Relaxed surfaces of WTa3Ni2 (Fmm2)

Miller indices refer to the conventional cell with roughly a = 4.8 Å, b = 8.7 Å, c = 8.6 Å. A slab's termination, or an adsorbate's site, needn't be the most stable one. Unless it was free, the lattice is the bulk crystal's, which may come from another functional.

A (010) slab (8 Ni, 12 Ta and 4 W atoms), relaxed in r2SCAN with the first 12 atoms held:
24
Lattice="4.7958 0 0 -2.3979 4.3235 0 0 0 30.9483" pbc="T T F"
Ta 2.398 0.062 11.809
Ni -1.199 2.213 12.601
Ni 1.199 2.213 12.601
Ta 0 0.062 13.394
W 2.398 1.419 14.781
Ta 0 3.001 14.781
Ta 0 0.062 16.168
Ni -1.199 2.213 16.96
Ni 1.199 2.213 16.96
Ta 2.398 0.062 17.752
W 0 1.419 19.139
Ta 2.398 3.001 19.139
Ta 0 0.1 7.714
Ni -1.207 2.234 8.198
Ni 1.207 2.234 8.198
Ta 2.398 0.054 9.085
W 0 1.383 10.408
Ta 2.398 2.973 10.416
Ta 2.398 0.058 20.568
Ni -1.188 2.211 21.287
Ni 1.188 2.211 21.287
Ta 0 0.053 22.362
W 2.398 1.357 23.287
Ta 0 2.974 23.411

A (001) slab (8 Ni, 12 Ta and 4 W atoms), relaxed in r2SCAN with the first 12 atoms held:
24
Lattice="4.7958 0 0 -2.3979 4.3588 0 0 0 30.8371" pbc="T T F"
W 2.398 0 11.773
Ni -1.199 2.179 12.567
Ni 1.199 2.179 12.567
Ta 0 0 13.355
Ta 2.398 1.387 14.74
Ta 0 2.972 14.74
W 0 0 16.097
Ni -1.199 2.179 16.891
Ni 1.199 2.179 16.891
Ta 2.398 0 17.679
Ta 0 1.387 19.064
Ta 2.398 2.972 19.064
W 0 0 7.876
Ni -1.199 2.179 8.201
Ni 1.199 2.179 8.201
Ta 2.398 0 9.072
Ta 0 1.385 10.417
Ta 2.398 2.973 10.417
W 2.398 0 20.416
Ni -1.199 2.179 21.188
Ni 1.199 2.179 21.188
Ta 0 0 22.167
Ta 2.398 1.366 23.25
Ta 0 2.993 23.25

A (113) slab (10 Ni, 15 Ta and 5 W atoms), relaxed in r2SCAN with the first 10 atoms held:
30
Lattice="4.9749 0 0 1.5075 7.6433 0 0 0 25.596" pbc="T T F"
Ta 2.723 5.714 10.808
Ni 5.151 2.214 11.015
Ni 3.995 3.946 12.204
Ta 1.448 0.433 12.429
W 5.327 6.128 12.738
Ta 1.507 3.5 12.854
Ta 3.879 1.536 13.185
Ni 2.839 5.679 13.392
Ni 1.683 7.411 14.581
Ta 4.111 3.898 14.806
Ni 5.183 4.627 7.495
Ta 2.661 1.181 7.852
Ta 2.671 4.144 8.111
W 1.373 6.782 8.223
Ta 5.101 2.24 8.453
Ni 3.909 6.365 8.511
Ni 1.358 0.474 9.844
Ta 5.255 4.608 10.015
W 2.674 2.683 10.331
Ta 3.828 0.021 10.498
W 1.494 1.995 15.128
Ta 4.166 6.966 15.199
Ta 1.59 4.994 15.601
Ni 3.978 1.514 15.771
Ni 2.899 3.223 17.114
Ta 1.751 7.405 17.16
W 4.221 5.468 17.359
Ta 5.403 2.821 17.5
Ta 2.689 0.704 17.772
Ni 1.693 5.024 18.082

A (131) slab (10 Ni, 15 Ta and 5 W atoms), relaxed in r2SCAN with the first 10 atoms held:
30
Lattice="4.9439 0 0 -1.4548 7.6535 0 0 0 25.6486" pbc="T T F"
W 0.078 0.193 10.814
Ni 2.516 3.703 11.033
Ni 1.353 1.98 12.227
Ta 3.787 5.492 12.445
Ta 1.217 7.454 12.773
Ta 3.835 2.427 12.882
W 1.241 4.399 13.202
Ni 0.19 0.256 13.421
Ni 2.516 6.186 14.616
Ta 1.461 2.045 14.833
Ni 2.614 1.305 7.507
Ta 0.012 4.646 7.84
Ta 0.117 1.713 8.116
Ta 2.32 6.707 8.087
W 2.366 3.651 8.52
Ni -0.139 7.142 8.504
Ni 3.686 5.443 9.84
Ta 2.614 1.274 10.033
Ta 0.061 3.232 10.397
Ta 1.206 5.884 10.489
Ta 3.855 3.981 15.169
Ta 0.049 6.637 15.254
W 3.869 0.972 15.621
Ni 1.381 4.428 15.79
Ni 0.26 2.752 17.152
Ta 2.57 6.232 17.18
Ta 1.469 0.48 17.55
Ta 2.745 3.124 17.57
W 0.019 5.282 17.693
Ni 3.914 0.965 18.151

A (111) slab (8 Ni, 12 Ta and 4 W atoms), relaxed in r2SCAN with the first 10 atoms held:
24
Lattice="4.9439 0 0 1.163 4.837 0 0 0 28.8148" pbc="T T F"
Ni 5.134 4.063 11.568
Ta 5.242 1.479 11.912
W 2.696 0.902 13.111
Ni 3.971 3.154 13.458
Ta 1.509 3.866 13.806
Ta 5.29 1.528 15.009
Ni 2.808 2.245 15.347
Ta 4.079 4.498 15.692
W 1.533 3.921 16.89
Ni 1.645 1.336 17.237
Ta 3.981 0.663 7.605
Ni 1.483 1.016 7.765
Ta 2.628 3.296 8.215
W 4.965 2.716 9.35
Ni 0.193 0.113 9.658
Ta 2.661 0.828 10.027
Ta 2.683 3.325 11.222
Ta 4.123 2.05 17.597
Ta 4.122 4.555 18.793
Ni 0.482 0.418 19.135
Ta 1.745 2.666 19.496
W 4.119 2.215 20.493
Ni 5.312 4.466 21.04
Ta 1.679 0.027 21.226

A (012) slab (12 Ni, 18 Ta and 6 W atoms), relaxed in r2SCAN with the first 12 atoms held:
36
Lattice="4.7958 0 0 -2.3979 9.7309 0 0 0 25.2874" pbc="T T F"
Ta 0 6.532 11.323
Ta 0 3.254 11.403
Ni 1.199 0.952 11.665
Ni 3.597 0.952 11.665
W 2.398 8.377 11.923
Ta 2.398 5.112 12.027
Ta 2.398 2.627 13.26
Ta 0 9.08 13.34
Ni -1.199 6.777 13.602
Ni 1.199 6.777 13.602
W 0 4.472 13.859
Ta 0 1.207 13.964
Ta 2.398 4.688 7.607
Ta 2.398 1.485 7.653
Ni -1.199 8.781 7.771
Ni 1.199 8.781 7.771
Ta 0 3.226 8.159
W 0 6.508 8.223
Ta 0 0.766 9.361
Ta 2.398 7.166 9.472
Ni 1.202 4.852 9.771
Ni 3.594 4.852 9.771
W 2.398 2.553 9.992
Ta 0 9.038 10.009
Ta 2.398 5.172 15.245
Ta 2.398 8.442 15.283
Ni 1.192 2.883 15.514
Ni 3.604 2.883 15.514
W 2.398 0.582 15.762
Ta 0 7.013 15.93
Ta 0 1.24 17.115
Ta 0 4.571 17.128
W 2.398 6.316 17.496
Ni -1.194 8.7 17.502
Ni 1.194 8.7 17.502
Ta 2.398 3.092 17.657

A (011) slab (10 Ni, 15 Ta and 5 W atoms), relaxed in r2SCAN with the first 12 atoms held:
30
Lattice="4.7958 0 0 0 6.1394 0 0 0 29.2791" pbc="T T F"
Ta 2.398 2.063 12.614
Ta 0 4.023 12.62
Ni 1.199 6.1 13.589
Ni 3.597 6.1 13.589
Ta 0 2.054 14.574
W 2.398 3.994 14.56
Ta 2.398 0.928 15.69
Ta 0 5.108 15.683
Ni 1.199 3.006 16.659
Ni 3.597 3.006 16.659
W 0 0.899 17.63
Ta 2.398 5.098 17.643
Ni 1.195 0.021 7.504
Ni 3.601 0.021 7.504
Ta 0 2.257 8.478
W 2.398 4.088 8.592
Ta 2.398 0.993 9.469
Ta 0 5.192 9.491
Ni 1.198 3.054 10.552
Ni 3.598 3.054 10.552
W 0 0.929 11.489
Ta 2.398 5.188 11.486
Ta 2.398 2.023 18.739
Ta 0 3.947 18.761
Ni 1.197 6.056 19.727
Ni 3.599 6.056 19.727
W 2.398 3.869 20.694
Ta 0 2.05 20.779
Ta 2.398 0.995 21.673
Ta 0 5.034 21.653

A (100) slab (20 Ni, 30 Ta and 10 W atoms), relaxed in r2SCAN:
60
Lattice="8.647 0 0 0 8.7177 0 0 0 26.8896" pbc="T T F"
Ni 2.146 6.378 7.503
Ni 6.469 6.698 7.503
Ta 5.646 4.433 8.74
Ta 8.575 5.841 8.703
Ta 4.252 7.235 8.703
Ta 1.323 8.644 8.74
Ta 4.234 1.312 8.809
Ta 8.558 3.047 8.809
W 2.934 4.399 8.905
W 7.258 8.677 8.905
Ni 2.093 2.17 9.703
Ni 6.416 2.189 9.703
Ni 6.429 6.518 9.867
Ni 2.106 6.558 9.867
W 2.887 0.025 11.041
Ta 8.589 1.41 10.999
Ta 4.265 2.949 10.999
W 7.211 4.334 11.041
Ta 5.655 0.004 11.058
Ta 1.331 4.355 11.058
Ta 4.264 5.754 11.101
Ta 8.587 7.322 11.101
Ni 2.107 2.184 12.218
Ni 6.43 2.174 12.218
Ni 2.112 6.544 12.258
Ni 6.436 6.533 12.258
Ta 1.319 0.024 13.445
W 7.233 0.019 13.445
Ta 4.253 1.423 13.445
Ta 8.576 2.936 13.445
W 2.91 4.34 13.445
Ta 5.643 4.334 13.445
Ta 8.585 5.71 13.445
Ta 4.261 7.367 13.445
Ni 2.112 6.544 14.631
Ni 6.436 6.533 14.631
Ni 2.107 2.184 14.672
Ni 6.43 2.174 14.672
W 2.887 0.025 15.849
Ta 5.655 0.004 15.831
W 7.211 4.334 15.849
Ta 1.331 4.355 15.831
Ta 4.264 5.754 15.789
Ta 8.587 7.322 15.789
Ta 8.589 1.41 15.891
Ta 4.265 2.949 15.891
Ni 6.429 6.518 17.023
Ni 2.106 6.558 17.023
Ni 2.093 2.17 17.186
Ni 6.416 2.189 17.186
W 2.934 4.399 17.985
W 7.258 8.677 17.985
Ta 4.234 1.312 18.081
Ta 8.558 3.047 18.081
Ta 5.646 4.433 18.15
Ta 1.323 8.644 18.15
Ta 8.575 5.841 18.186
Ta 4.252 7.235 18.186
Ni 2.146 6.378 19.387
Ni 6.469 6.698 19.387

A (101) slab (10 Ni, 15 Ta and 5 W atoms), relaxed in r2SCAN with the first 8 atoms held:
30
Lattice="4.9439 0 0 0 8.7177 0 0 0 24.6177" pbc="T T F"
W 2.696 4.359 10.877
Ta 4.079 0 11.644
Ni 2.808 2.179 12.31
Ta 0.346 2.972 12.316
Ta 0.346 5.746 12.316
Ni 2.808 6.538 12.31
W 1.533 0 12.974
Ta 2.916 4.359 13.741
Ta 1.523 0 7.664
Ni 0.241 2.104 8.088
Ni 0.241 6.614 8.088
Ta 2.737 2.956 8.232
Ta 2.737 5.762 8.232
W 3.84 0 8.902
Ta 0.346 4.359 9.428
Ta 1.532 1.406 10.198
Ni 4.007 2.219 10.228
Ni 4.007 6.499 10.228
Ta 1.532 7.311 10.198
Ta 4.11 1.416 14.435
Ni 1.62 2.203 14.406
Ni 1.62 6.514 14.406
Ta 4.11 7.301 14.435
W 0.32 4.359 15.19
Ta 1.701 0 15.797
Ta 2.887 2.986 16.398
Ta 2.887 5.732 16.398
Ni 0.438 2.185 16.543
Ni 0.438 6.533 16.543
W 4.114 0 16.776

A (021) slab (12 Ni, 18 Ta and 6 W atoms), relaxed in r2SCAN with the first 12 atoms held:
36
Lattice="4.7958 0 0 -2.3979 9.6835 0 0 0 25.3427" pbc="T T F"
W 0 8.988 11.342
Ta 2.398 2.578 11.439
Ni -1.199 4.855 11.7
Ni 1.199 4.855 11.7
Ta 2.398 7.152 11.97
Ta 0 0.717 12.054
W 0 3.166 13.288
Ta 0 6.439 13.385
Ni -1.199 8.716 13.646
Ni 1.199 8.716 13.646
Ta 2.398 1.33 13.916
Ta 2.398 4.578 14
W 0 1.434 7.665
Ta 0 4.476 7.673
Ni -1.21 6.819 7.799
Ni 1.21 6.819 7.799
Ta 0 9.161 8.083
Ta 2.398 2.652 8.201
W 2.398 5.051 9.384
Ta 2.398 8.404 9.476
Ni 1.199 0.987 9.792
Ni 3.597 0.987 9.792
Ta 0 6.538 10.01
Ta 0 3.301 10.051
Ta 0 0.605 15.312
W 2.398 7.035 15.339
Ni 1.194 2.9 15.564
Ni 3.602 2.9 15.564
Ta 0 5.195 15.881
Ta 0 8.441 15.942
W 2.398 1.175 17.071
Ta 2.398 4.454 17.229
Ni -1.196 6.773 17.586
Ni 1.196 6.773 17.586
Ta 0 2.54 17.733
Ta 2.398 9.123 17.699

A (110) slab (10 Ni, 15 Ta and 5 W atoms), relaxed in r2SCAN:
30
Lattice="4.9749 0 0 0 8.647 0 0 0 24.6411" pbc="T T F"
Ta 2.653 8.546 7.72
Ni 1.278 2.06 8.044
Ni 1.326 6.455 8.026
Ta 3.819 5.621 8.211
W 3.745 2.923 8.362
Ta 0.105 8.594 8.865
Ta 1.43 4.264 9.404
Ta 2.661 1.37 10.207
Ni 0.207 2.126 10.246
Ni 0.204 6.424 10.207
W 2.675 7.194 10.153
Ta 3.86 4.271 10.874
Ta 0.279 8.592 11.716
Ni 3.995 2.139 12.321
W 1.507 2.943 12.321
Ta 1.507 5.646 12.321
Ni 3.995 6.424 12.321
Ta 2.736 8.592 12.925
Ta 4.13 4.271 13.767
Ta 0.354 1.37 14.434
Ni 2.808 2.126 14.395
Ni 2.811 6.424 14.434
W 0.34 7.194 14.488
Ta 1.585 4.264 15.238
Ta 2.91 8.594 15.776
W 4.245 2.923 16.279
Ta 4.171 5.621 16.43
Ni 1.737 2.06 16.597
Ni 1.689 6.455 16.615
Ta 0.362 8.546 16.921

A (133) slab (12 Ni, 18 Ta and 6 W atoms), relaxed in r2SCAN with the first 14 atoms held:
36
Lattice="6.1394 0 0 3.0447 7.8213 0 0 0 25.7726" pbc="T T F"
Ta 5.161 0.162 10.794
Ni 6.129 6.5 11.214
W 2.096 5.017 11.637
Ta 0.982 2.37 11.729
Ni 3.084 0.885 12.156
Ta 4.036 7.217 12.591
Ta 5.161 4.573 12.676
Ni 3.084 3.09 13.097
W 5.19 1.606 13.519
Ta 7.121 6.781 13.611
Ni 3.084 5.296 14.038
Ta 7.131 3.807 14.473
Ta 2.116 1.163 14.558
Ni 3.084 7.501 14.979
Ni 2.96 5.461 7.521
Ta 4.053 1.454 8.188
W 4.905 3.989 8.16
Ni 9.107 7.669 8.374
Ta 6.964 6.23 8.85
Ta 2.061 3.575 8.88
Ni 6.187 2.089 9.29
W 2.125 0.673 9.803
Ta 3.997 5.801 9.829
Ni 6.142 4.283 10.318
Ta 4.018 2.817 10.722
Ta 4.107 3.389 15.45
W 5.215 6.064 15.466
Ni 6.16 1.861 15.916
Ta 4.02 0.387 16.403
Ta 2.169 5.54 16.434
Ni 6.295 4.041 16.907
W 2.265 2.515 17.137
Ta 4.072 7.803 17.307
Ni 6.18 6.299 17.821
Ta 4.159 4.693 18
Ta 4.975 2.186 18.12
